Relaxed structures: amorphous SiO2/HfO2 with an oxide layer of 75% Ac and 25% Ta

Each slab has the added oxide between SiO2 below and HfO2 above. Learned potentials melted, quenched and relaxed it. DFT then relaxed only its middle, for up to 12 steps.

A slab (Ac6Hf24O110Si24Ta2), relaxed in r2SCAN:
166
Lattice="10.5 0 0 0 10.5 0 0 0 30" pbc="T T F"
O 7.487 4.775 5.22
O 4.785 4.361 5.329
O 6.222 2.207 5.492
O 2.153 3.563 5.689
O 9.976 4.324 5.653
O 9.567 6.902 5.685
Si 6.265 3.812 5.778
O 1.538 8.068 5.905
O 0.274 1.742 5.979
Si 8.825 5.439 5.983
O 8.296 1.01 6.145
O 9.984 9.557 6.074
O 6.051 10.086 6.052
Si 0.625 3.317 6.223
Si 3.409 4.463 6.212
O 2.889 5.972 6.234
O 4.306 8.141 6.309
Si 10.488 8.053 6.423
Si 6.728 1.001 6.476
Si 9.77 0.587 6.566
Si 2.859 7.511 6.673
Si 5.507 8.925 7.055
O 6.395 3.799 7.398
O 8.242 5.737 7.469
O 6.797 7.999 7.493
O 3.838 4.085 7.746
O 0.604 3.731 7.777
O 6.477 1.127 8.104
O 0.049 7.833 8.075
O 9.853 0.628 8.173
Si 7.15 6.618 8.286
O 2.609 7.785 8.257
Si 5.287 4.387 8.408
O 4.895 9.647 8.373
O 5.663 5.964 8.474
Si 1.248 8.119 9.123
Si 5.879 0.115 9.286
Si 0.493 3.418 9.35
Si 0.209 0.593 9.518
O 1.212 1.918 9.619
O 7.931 7.179 9.569
O 1.19 9.748 9.575
O 9.46 3.274 9.846
O 5.354 3.714 9.853
O 7.007 9.636 10.016
O 1.096 4.654 10.18
O 4.993 0.811 10.389
O 1.168 7.222 10.467
O 9.592 0.876 10.639
Si 7.872 8.416 10.639
Si 9.03 2.328 11.126
O 9.345 8.895 11.138
O 7.389 2.405 11.153
Si 6.261 3.575 11.157
Si 0.609 5.843 11.197
O 7.069 4.943 11.473
O 9.52 5.967 11.465
Ac 3.048 0.262 11.601
O 7.321 7.561 11.929
Si 8.033 6.097 12.171
O 5.319 3.248 12.437
O 9.616 2.837 12.532
O 0.757 10.348 12.5
O 1.33 5.497 12.59
Si 9.783 9.662 12.557
O 8.659 0.295 12.963
O 2.919 2.214 13.096
O 3.384 9.217 13.336
Si 4.085 3.235 13.537
O 3.639 4.81 13.633
O 8.088 5.732 13.719
O 9.603 8.711 13.884
Ac 7.604 3.294 14.027
Si 2.125 5.336 14
Ac 0.611 1.761 14.426
O 6.456 0.714 14.584
O 1.896 6.803 14.674
Hf 8.12 10.051 14.792
O 4.818 2.743 14.908
Ta 2.55 8.649 14.868
O 1.611 4.16 14.998
O 9.085 3.992 15.592
O 1.454 9.991 15.555
O 9.115 0.92 15.791
Si 5.699 1.573 15.753
Ac 9.3 6.469 15.838
O 7.608 8.463 15.802
O 3.853 8.352 16.047
O 6.905 2.491 16.371
O 4.843 0.593 16.661
O 0.376 2.474 16.886
Hf 1.973 3.873 17.115
Hf 8.836 2.695 17.189
Ac 5.863 7.96 17.292
O 3.491 5.164 17.442
O 7.532 6.006 17.379
O 0.525 5.328 17.455
O 2.812 1.97 17.686
Ac 0.462 0.18 18.134
O 9.461 8.835 18.53
Ta 4.155 0.871 18.558
O 8.935 1.464 18.731
O 5.523 2.12 18.762
O 9.015 4.017 18.891
O 5.396 9.8 18.927
O 2.618 9.85 18.957
O 1.997 4.012 19.189
O 5.628 4.792 19.329
Hf 7.515 5.532 19.325
Hf 3.688 5.455 19.397
Hf 0.323 5.339 19.463
O 6.956 7.432 19.669
O 1.811 6.619 19.846
O 4.241 7.356 19.793
O 9.296 6.439 20.11
O 0.463 1.603 20.38
O 3.717 1.619 20.377
Hf 9.061 8.429 20.367
Hf 2.347 8.514 20.448
Hf 9.026 2.562 20.523
Hf 5.728 2.99 20.563
Hf 5.673 8.726 20.598
Hf 2.056 2.683 20.736
O 7.275 1.783 20.838
O 0.438 9.167 20.913
O 7.458 4.264 21.033
O 0.327 4.117 21.094
O 3.813 4.197 21.073
O 7.481 9.485 21.114
O 3.9 9.499 21.216
O 2.15 2.991 22.735
O 5.652 2.988 22.733
O 9.147 2.99 22.732
O 2.154 8.241 22.739
O 5.648 8.239 22.732
O 9.149 8.239 22.735
O 2.15 0.269 22.931
O 5.648 0.267 22.931
O 9.149 0.266 22.929
O 2.151 5.519 22.929
O 5.65 5.516 22.927
O 9.15 5.518 22.929
Hf 0.399 4.406 23.216
Hf 3.9 4.404 23.215
Hf 7.399 4.404 23.216
Hf 0.4 9.656 23.22
Hf 3.899 9.654 23.22
Hf 7.398 9.655 23.217
Hf 2.15 1.742 24.319
Hf 5.649 1.742 24.32
Hf 9.148 1.742 24.317
Hf 2.152 6.99 24.321
Hf 5.65 6.991 24.317
Hf 9.15 6.991 24.32
O 0.399 0.597 24.744
O 3.898 0.595 24.746
O 7.4 0.596 24.742
O 0.397 3.038 24.69
O 3.901 3.037 24.691
O 7.4 3.039 24.693
O 0.401 5.845 24.743
O 3.901 5.843 24.742
O 7.4 5.846 24.741
O 0.399 8.287 24.695
O 3.903 8.286 24.697
O 7.397 8.288 24.692

A slab (Ac6Hf24O110Si24Ta2), relaxed in r2SCAN:
166
Lattice="10.5 0 0 0 10.5 0 0 0 30" pbc="T T F"
O 8.751 1.072 5.289
O 0.899 1.515 5.405
O 9.747 3.645 5.496
O 7.981 8.925 5.566
O 6.188 0.344 5.766
O 3.649 1.097 5.82
O 9.071 6.394 5.772
Si 9.928 2.061 5.876
Si 7.746 10.481 6.006
O 7.373 4.471 6.145
Si 8.949 4.845 6.278
Si 2.13 1.106 6.404
Si 8.864 7.868 6.447
O 10.311 8.581 6.527
Si 5.07 1.144 6.619
O 5.533 2.681 6.785
O 1.906 10.106 6.98
Si 6.373 3.944 7.295
O 9.815 1.931 7.505
O 2.064 2.247 7.537
O 8.029 0.079 7.612
O 5.334 5.141 7.636
Si 0.784 9.171 7.664
O 9.45 4.824 7.835
O 8.181 7.773 7.933
O 4.922 0.519 8.119
O 1.421 7.861 8.349
Si 9.256 0.728 8.444
O 7.304 3.575 8.589
O 10.433 10.126 8.676
O 3.167 4.187 8.786
Si 4.35 5.271 8.905
Si 2.384 2.801 9
O 3.718 6.763 8.984
Si 8.534 4.571 9.132
Si 2.682 7.918 9.388
O 3.34 9.401 9.438
Si 4.13 0.308 9.511
Si 7.876 7.584 9.555
O 3.238 1.64 9.76
O 1.05 3.002 9.843
O 8.179 5.991 9.765
O 8.875 0.919 10.01
O 8.73 8.751 10.238
O 5.097 4.945 10.302
O 9.124 3.697 10.354
O 6.484 7.668 10.424
O 5.184 0.313 10.753
O 2.08 7.602 10.822
Si 0.161 3.729 10.968
O 0.552 5.295 10.983
Si 9.01 10.103 11.123
Ac 6.974 2.442 11.685
Si 1.558 6.348 11.7
O 10.473 9.698 11.739
Si 4.508 5.133 11.848
O 2.907 5.449 11.907
Si 6.392 7.564 12.098
O 7.942 0.14 12.165
O 0.177 2.92 12.325
Si 5.04 10.381 12.351
O 5.271 6.42 12.459
O 4.863 3.759 12.565
O 5.702 8.951 12.584
O 3.454 10.323 12.72
O 0.626 7.142 12.754
O 7.737 7.307 12.906
Si 0.222 8.721 13.033
O 5.652 1.071 13.232
O 8.296 2.687 13.538
Si 9.912 2.623 13.82
O 1.474 9.211 13.93
O 9.498 8.852 14.033
Si 2.952 9.761 14.177
O 10.28 1.126 14.252
Ac 3.29 2.739 14.397
O 2.474 5.013 14.624
O 10.477 3.772 14.755
Ac 7.592 0.392 14.9
Ta 8.391 7.264 14.926
O 3.95 8.728 14.874
O 2.815 0.425 15.307
O 6.952 6.217 15.284
O 9.916 6.398 15.552
Ac 4.53 6.018 15.703
O 4.786 3.587 15.819
Hf 1.026 5.096 15.909
O 8.149 8.701 16.105
Ac 0.283 10.251 16.246
O 5.404 0.56 16.281
O 8.915 1.529 16.619
O 5.318 8.118 16.794
Ta 4.236 9.685 16.753
O 1.703 3.394 16.898
O 2.159 6.452 16.942
O 2.391 9.222 17.242
Ac 5.499 2.768 17.965
O 5.02 5.446 18.219
O 10.454 8.903 18.422
O 0.336 1.012 18.46
O 3.432 1.463 18.512
Hf 8.949 2.139 18.509
Hf 1.81 7.678 18.52
O 7.253 1.061 18.591
O 7.41 6.429 18.618
Hf 1.718 2.559 18.685
O 0.105 6.395 18.676
Hf 5.622 7.541 18.691
O 4.652 9.59 18.695
O 7.727 3.694 18.849
O 3.661 7.256 19.146
Hf 8.938 7.679 19.171
O 7.142 8.803 19.179
O 10.399 3.465 19.281
O 2.325 4.163 19.714
O 2.052 9.288 20.024
Hf 3.609 0.161 20.096
Hf 7.047 5.073 20.113
Hf 3.872 5.417 20.078
Hf 0.282 10.26 20.141
Hf 0.408 5.165 20.199
Hf 7.319 10.472 20.204
O 5.356 3.99 20.294
O 9.038 1.187 20.504
O 1.894 1.298 20.625
O 9.008 6.173 20.649
O 9.144 9.093 20.598
O 5.487 0.864 20.658
O 1.916 6.463 20.651
O 5.626 6.602 20.659
O 0.251 0.014 22.289
O 3.752 0.009 22.287
O 7.256 0.008 22.287
O 0.259 5.265 22.294
O 3.751 5.257 22.291
O 7.252 5.259 22.289
O 0.254 2.542 22.48
O 3.754 2.535 22.484
O 7.256 2.535 22.483
O 0.256 7.79 22.483
O 3.754 7.784 22.486
O 7.255 7.785 22.484
Hf 2.002 1.424 22.769
Hf 5.503 1.422 22.771
Hf 9.006 1.422 22.773
Hf 2.004 6.672 22.778
Hf 5.504 6.671 22.774
Hf 9.006 6.673 22.773
Hf 0.255 4.008 23.875
Hf 3.753 4.006 23.875
Hf 7.255 4.006 23.873
Hf 0.255 9.26 23.873
Hf 3.755 9.258 23.871
Hf 7.256 9.257 23.872
O 2.003 0.052 24.242
O 5.504 0.05 24.244
O 9.002 0.051 24.248
O 5.503 5.299 24.247
O 9.002 5.3 24.245
O 2.002 2.858 24.299
O 5.505 2.858 24.297
O 9.006 2.859 24.3
O 2.004 5.301 24.254
O 2.004 8.112 24.302
O 5.505 8.109 24.298
O 9.006 8.109 24.3

A slab (Ac6Hf24O110Si24Ta2), relaxed in r2SCAN:
166
Lattice="10.5 0 0 0 10.5 0 0 0 31" pbc="T T F"
O 8.5 3.417 5.392
O 6.526 1.433 5.91
Si 7.221 2.867 6.311
O 3.839 0.305 6.48
O 5.876 3.805 6.524
Si 9.366 3.855 6.781
Si 5.399 0.698 6.877
O 9.153 5.465 6.934
O 0.466 3.497 7.001
O 6.089 9.77 7.144
O 1.533 9.385 7.331
Si 2.679 0.043 7.628
O 3.312 3.668 7.625
O 8.234 2.994 7.664
O 7.688 7.738 7.722
Si 4.943 3.433 7.835
O 1.906 1.447 7.86
Si 1.785 3.06 7.926
O 5.182 1.82 8.067
Si 8.811 6.591 8.055
O 10.291 7.312 8.247
Si 6.584 8.789 8.312
Si 1.046 8.331 8.51
O 5.242 8.067 8.934
O 5.672 4.279 9.015
O 2.461 7.602 8.953
O 3.459 9.999 8.974
O 8.081 5.749 9.252
O 1.367 3.552 9.423
O 7.314 9.8 9.361
Si 3.756 8.474 9.506
O 0.505 9.265 9.724
Si 6.899 4.837 9.961
Si 1.01 4.722 10.614
O 0.555 6.425 10.605
O 8.786 8.136 10.692
Si 7.78 9.415 10.832
Si 10.411 7.969 10.865
O 7.44 3.714 11.006
O 3.852 8.395 11.124
O 10.174 4.049 11.19
O 6.344 5.75 11.225
O 6.37 9.143 11.546
O 8.471 0.132 11.629
O 2.255 4.59 11.656
Si 4.887 9.13 12.127
Si 6.991 4.692 12.393
O 4.246 0.08 12.452
O 0.034 8.293 12.482
Si 9.79 3.747 12.727
O 2.664 2.241 12.934
O 9.459 2.175 12.96
Si 8.647 0.827 13.069
O 6.052 3.497 13.135
Si 2.238 3.845 13.133
O 8.515 4.658 13.121
O 5.218 8.337 13.534
Si 3.506 1.028 13.565
O 0.665 3.95 13.57
O 6.438 5.884 13.626
O 8.011 8.088 13.59
Si 9.568 8.577 13.784
O 7.239 1.117 13.859
Si 6.575 7.432 14.009
O 9.489 10.24 13.976
Si 6.215 2.345 14.227
O 3.211 4.476 14.218
O 4.784 1.569 14.483
O 2.788 0.093 14.652
O 10.194 8.115 15.184
Ac 4.933 5.156 15.589
O 6.244 7.475 15.588
O 6.453 3.014 15.675
O 9.9 4.537 15.915
Ac 5.039 9.64 15.997
Ac 0.857 10.282 16.129
O 1.278 2.292 16.278
O 3.249 6.255 16.913
O 3.022 9.079 16.867
Ta 10.372 3.258 17.084
O 9.201 1.772 17.155
Ac 9.739 6.599 17.19
O 7.869 7.935 17.888
Ac 3.059 2.328 17.962
Ac 7.038 2.494 17.957
O 5.043 0.594 18.136
Ta 2.971 7.604 18.088
O 1.137 7.748 18.125
O 4.957 4.087 18.194
O 5.127 8.084 18.167
O 1.143 4.12 18.321
O 8.672 4.389 18.311
O 1.411 0.393 18.351
Si 6.58 7.721 18.764
O 6.53 6.312 19.643
O 3.179 6.249 19.758
O 3.161 8.902 19.933
O 6.864 0.905 20.047
O 10.166 6.13 19.959
O 3.195 0.972 20.073
Hf 4.875 4.824 20.117
O 6.711 8.814 20.059
Hf 4.893 10.348 20.077
O 9.981 0.905 20.158
O 3.132 3.639 20.152
O 6.703 3.701 20.202
O 10.086 8.926 20.192
Hf 1.301 10.269 20.201
Hf 1.353 4.844 20.318
Hf 8.53 4.834 20.312
O 10.169 3.632 20.353
Hf 8.449 10.204 20.638
Hf 10.197 7.494 21.575
Hf 3.164 7.582 21.561
O 4.977 1.11 21.723
Hf 10.159 2.216 21.728
Hf 3.181 2.265 21.692
Hf 6.677 2.284 21.702
O 4.903 6.33 21.674
O 1.467 6.371 21.72
O 8.315 6.404 21.67
Hf 6.565 7.476 21.712
O 1.414 1.126 21.782
O 4.905 3.636 22.034
O 1.459 8.872 22.032
O 4.91 8.893 22.006
O 8.382 1.091 22.096
O 8.388 3.644 22.112
O 1.465 3.657 22.1
O 8.353 8.876 22.147
O 3.159 2.49 23.765
O 6.656 2.494 23.768
O 10.162 2.497 23.764
O 3.161 7.741 23.756
O 6.66 7.745 23.761
O 10.16 7.747 23.765
O 3.16 5.016 23.953
O 6.662 5.02 23.955
O 10.159 5.024 23.962
O 3.162 10.268 23.959
O 6.662 10.273 23.954
O 10.162 10.273 23.951
Hf 1.407 3.905 24.247
Hf 4.91 3.901 24.246
Hf 8.411 3.907 24.249
Hf 1.411 9.155 24.243
Hf 4.912 9.155 24.243
Hf 8.412 9.156 24.243
Hf 3.161 1.239 25.349
Hf 6.662 1.238 25.349
Hf 10.162 1.24 25.345
Hf 3.161 6.489 25.34
Hf 6.661 6.492 25.344
Hf 10.161 6.494 25.35
O 1.407 2.532 25.721
O 4.906 2.534 25.725
O 8.413 2.532 25.719
O 1.413 7.784 25.716
O 4.91 7.783 25.715
O 8.41 7.786 25.717
O 1.409 0.09 25.772
O 4.914 0.092 25.77
O 8.412 0.09 25.771
O 1.413 5.343 25.773
O 4.911 5.342 25.767
O 8.409 5.344 25.778

A slab (Ac6Hf24O110Si24Ta2), relaxed in r2SCAN:
166
Lattice="10.5 0 0 0 10.5 0 0 0 30" pbc="T T F"
O 1.021 2.878 5.495
O 8.848 3.365 5.474
O 9.662 0.844 5.625
O 8.934 8.699 5.622
O 3.728 3.622 5.66
O 1.872 5.429 5.681
O 8.555 5.945 5.704
O 5.6 1.878 5.963
Si 10.038 2.383 6.014
O 6.349 4.383 5.956
Si 2.183 3.877 6.09
Si 7.954 4.515 6.221
O 3.03 7.819 6.309
Si 5.149 3.364 6.408
Si 9.135 7.288 6.423
Si 8.817 10.15 6.357
O 4.617 9.996 6.477
O 7.244 10.468 6.473
Si 1.817 6.752 6.636
O 0.26 7.228 6.601
Si 5.798 0.552 6.853
Si 4.233 8.568 7.143
O 5.679 7.827 7.338
O 10.024 2.492 7.642
O 2.139 3.711 7.711
O 8.171 4.303 7.836
O 8.223 7.359 7.782
O 9.385 9.998 7.858
O 4.959 3.397 8.036
O 2.187 6.271 8.148
O 5.723 0.973 8.435
Si 6.803 7.678 8.508
Si 9.48 3.697 8.584
O 0.044 4.913 8.687
Si 1.66 4.864 8.743
O 3.749 8.803 8.658
O 1.15 9.013 8.655
Si 10.202 9.527 9.139
Si 5.334 2.347 9.238
O 6.249 6.386 9.335
Si 2.455 8.913 9.589
O 7.033 8.852 9.601
O 9.531 8.301 9.98
O 6.576 2.9 10.141
O 9.483 3.11 10.085
O 10.382 0.251 10.18
O 2.296 4.688 10.202
O 4.149 2.086 10.353
O 2.391 7.676 10.616
O 2.404 10.188 10.584
Si 8.131 8.475 10.81
Si 6.11 6.482 10.941
Si 1.051 0.339 11.294
O 1.58 1.896 11.298
O 4.867 7.373 11.433
Si 6.726 3.734 11.549
O 5.764 5.029 11.53
O 7.519 7.097 11.461
Si 3.173 2.075 11.643
Si 9.614 3.556 11.646
O 8.219 4.408 11.805
Si 2.081 4.749 11.802
Si 3.335 7.459 11.907
O 8.313 9.536 11.938
O 0.479 4.44 12.059
O 3.031 3.538 12.393
O 2.654 6.097 12.5
O 9.528 2.347 12.683
O 3.397 0.989 12.849
O 6.383 2.882 12.837
O 0.713 10.352 12.778
O 3.355 8.712 12.928
Ac 7.524 0.747 13.258
Si 3.768 10.096 13.716
O 5.299 10.396 14.093
Ac 1.058 2.415 14.233
O 9.704 6.406 14.739
Ac 0.051 8.946 14.754
Ac 7.27 4.498 14.874
O 1.815 4.626 15.041
O 8.062 9.427 14.985
O 2.894 9.891 15.09
O 7.559 1.996 15.354
O 6.763 6.771 15.415
O 5.07 3.656 15.62
O 9.83 3.72 15.629
O 0.136 0.769 15.823
Ta 0.326 5.574 15.917
O 1.411 7.244 15.891
O 3.947 6.412 16.056
Ta 6.949 8.42 16.097
O 2.587 2.26 16.255
Ac 5.198 1.37 16.362
Hf 3.426 4.532 16.384
Hf 3.244 8.171 16.463
O 5.215 9.057 16.523
Hf 8.822 2.317 16.875
Hf 1.533 0.895 17.341
O 1.559 9.329 17.365
O 7.637 3.731 17.53
O 9.79 5.725 17.526
O 8 8.326 17.617
O 1.851 4.973 17.756
O 7.709 0.842 17.852
O 3.535 0.696 18.102
O 10.487 2.042 18.137
O 4.3 4.285 18.301
O 3.387 7.956 18.468
O 10.249 7.893 19.119
Hf 1.581 8.702 19.288
Hf 10.457 5.679 19.357
O 6.417 7.112 19.407
O 1.13 0.265 19.513
Ac 6.434 4.54 19.529
Hf 8.294 7.981 19.536
O 5.782 2.08 19.6
Hf 2.784 4.679 19.562
Hf 7.316 0.794 19.728
O 5.747 9.924 19.806
Hf 4.14 0.933 19.926
O 0.805 3.847 19.893
O 1.627 6.499 19.952
Hf 4.758 7.993 19.969
Hf 0.188 1.97 20.121
O 8.684 2.342 20.346
O 8.687 6.08 20.334
O 3.154 2.672 20.428
O 4.021 6.11 20.445
O 8.486 9.749 20.432
O 3.267 9.539 20.498
O 4.787 0.949 22.104
O 10.034 0.946 22.085
O 4.785 4.447 22.104
O 10.034 4.441 22.089
O 4.787 7.943 22.103
O 10.035 7.947 22.087
O 2.259 0.945 22.291
O 7.505 0.942 22.288
O 2.26 4.441 22.294
O 7.505 4.444 22.282
O 2.261 7.946 22.293
O 7.506 7.942 22.279
Hf 3.377 2.693 22.59
Hf 8.623 2.693 22.567
Hf 3.377 6.194 22.587
Hf 8.625 6.193 22.566
Hf 3.375 9.696 22.586
Hf 8.623 9.692 22.566
Hf 0.782 0.943 23.675
Hf 6.041 0.941 23.686
Hf 0.786 4.44 23.677
Hf 6.042 4.442 23.683
Hf 0.786 7.944 23.674
Hf 6.043 7.94 23.681
O 9.992 2.692 24.041
O 9.993 6.194 24.041
O 9.99 9.698 24.04
O 1.934 2.69 24.111
O 4.747 2.697 24.063
O 7.19 2.694 24.099
O 1.932 6.193 24.103
O 4.746 6.194 24.063
O 7.191 6.193 24.097
O 1.931 9.693 24.107
O 4.746 9.696 24.058
O 7.189 9.687 24.1

A slab (Ac6Hf24O110Si24Ta2), relaxed in r2SCAN:
166
Lattice="10.5 0 0 0 10.5 0 0 0 30" pbc="T T F"
O 0.058 4.29 5.237
O 0.013 8.662 5.229
O 9.067 2.102 5.346
O 8.322 10.027 5.308
O 1.52 6.485 5.48
O 8.272 7.332 5.503
O 6.614 1.457 5.627
O 2.605 4.09 5.602
O 2.578 8.879 5.569
O 8.034 4.657 5.699
Si 9.26 3.594 5.906
Si 9.034 8.709 5.879
Si 8.101 0.973 5.982
Si 1.323 4.971 5.977
Si 1.286 8.006 5.957
O 4.821 10.1 5.992
O 4.25 2.17 6.086
O 4.728 7.453 6.123
O 4.949 4.838 6.425
Si 3.943 8.838 6.419
Si 5.319 1.043 6.482
Si 3.852 3.66 6.515
Si 8.076 6.075 6.506
Si 5.199 6.271 7.129
O 6.773 6.34 7.39
O 9.481 3.463 7.523
O 9.126 8.83 7.503
O 8.233 0.871 7.605
O 1.112 4.947 7.605
O 9.29 6.03 7.588
O 1.049 8.034 7.57
O 3.565 8.89 7.998
O 5.707 0.946 8.073
O 3.523 3.583 8.075
Si 10.117 4.784 8.227
Si 10.39 8.672 8.506
O 0.542 10.167 8.528
O 4.507 6.543 8.577
Si 7.152 0.854 8.824
O 1.491 1.993 8.852
Si 2.846 2.738 9.232
Si 3.898 8.04 9.335
O 7.543 10.016 9.632
Si 0.848 0.666 9.724
O 3.92 1.663 9.743
O 7.377 2.141 9.811
O 10.379 4.721 9.82
O 9.739 8.345 9.942
O 4.47 9.413 10.179
O 2.385 3.847 10.332
O 3.135 7.353 10.548
O 2.091 0.104 10.623
Si 3.724 0.321 10.62
O 9.929 0.362 10.648
Si 8.804 9.569 10.572
Si 0.857 4.097 11
Si 7.097 2.883 11.245
O 5.543 3.3 11.346
Ac 4.153 5.255 11.393
O 7.988 4.227 11.513
O 0.306 2.753 11.604
O 8.108 9.152 11.929
O 4.258 0.606 12.102
O 1.405 5.196 12.107
O 7.233 1.854 12.513
O 9.623 6.119 12.536
Si 8.234 5.256 12.797
O 7.147 6.462 12.814
Ac 3.64 8.748 13.104
Ac 9.771 1.237 13.22
Hf 5.209 2.087 13.255
O 3.599 3.462 13.284
Si 0.564 6.016 13.272
O 1.279 7.494 13.406
O 4.049 5.999 13.649
O 1.562 10.061 13.555
Ta 7.789 8.243 13.716
O 5.949 8.667 13.751
O 9.656 9.146 13.756
O 8.501 4.383 14.136
Si 0.678 8.893 14.182
Si 4.208 4.546 14.393
O 5.672 3.753 14.5
O 5.186 0.9 14.77
O 0.507 5.435 14.771
O 8.47 7.035 15.096
O 7.655 9.578 15.178
O 10.464 1.616 15.353
O 3.904 8.643 15.479
O 0.768 8.595 15.748
Hf 5.66 9.591 15.791
O 3.708 4.65 15.912
Hf 9.146 5.249 15.91
Ac 2.372 6.838 16.412
Ac 5.391 2.966 16.935
Ac 9.11 8.659 17.04
O 9.437 3.582 17.074
O 6.354 8.108 17.087
Ta 10.336 1.924 17.166
O 7.359 5.14 17.164
O 5.827 0.484 17.299
O 10.274 6.297 17.36
O 9.155 0.503 17.532
O 1.674 1.896 17.615
Hf 6.064 6.548 18.232
O 2.418 5.155 18.509
O 1.668 7.821 18.575
O 7.435 2.287 18.727
O 5.3 4.646 18.736
O 4.083 9.43 18.845
Hf 8.034 4.218 19.036
Hf 5.187 0.432 19.139
O 3.958 1.951 19.117
Hf 0.734 6.003 19.224
O 10.291 1.848 19.334
O 7.593 6.519 19.414
O 4.448 6.971 19.402
O 8.752 9.25 19.471
Hf 1.861 1.828 19.606
O 9.82 4.681 19.569
Hf 8.525 0.799 19.675
Hf 3.734 5.094 19.998
Hf 2.901 8.459 20.02
O 1.953 10.492 20.38
O 6.606 0.152 20.48
O 2.383 3.558 20.653
O 0.108 7.299 20.671
Hf 8.753 7.614 20.683
O 7.182 3.955 20.789
O 2.455 6.466 20.913
O 8.541 1.141 21.712
O 0.567 1.702 21.938
O 3.339 9.163 21.952
O 0.23 5.014 22.169
O 8.41 6.06 22.151
O 8.582 8.891 22.207
O 4.993 5.274 22.267
O 5.897 8.648 22.349
Hf 1.786 0.098 22.548
Hf 1.501 3.443 22.513
Hf 6.485 3.756 22.534
Hf 6.927 10.494 22.616
O 5.79 1.834 22.689
Hf 1.393 6.705 22.77
O 0.935 8.674 22.885
O 2.813 1.994 23.04
Hf 7.064 7.177 23.296
Hf 9.484 1.679 23.459
O 2.429 4.9 23.519
O 8.118 3.174 23.58
Hf 9.273 4.987 23.676
Hf 4.272 8.814 23.752
Hf 9.657 8.957 23.917
O 6.995 5.25 23.982
O 2.976 7.227 23.977
O 8.307 0.135 24.124
O 0.305 0.229 24.069
Hf 4.399 1.584 24.122
O 0.081 3.367 24.102
Hf 4.283 5.487 24.082
O 10.356 6.647 24.162
O 5.591 10.395 24.242
O 3.078 10.376 24.281
O 5.361 7.2 24.515
O 4.73 3.534 24.596
O 8.123 7.935 24.689
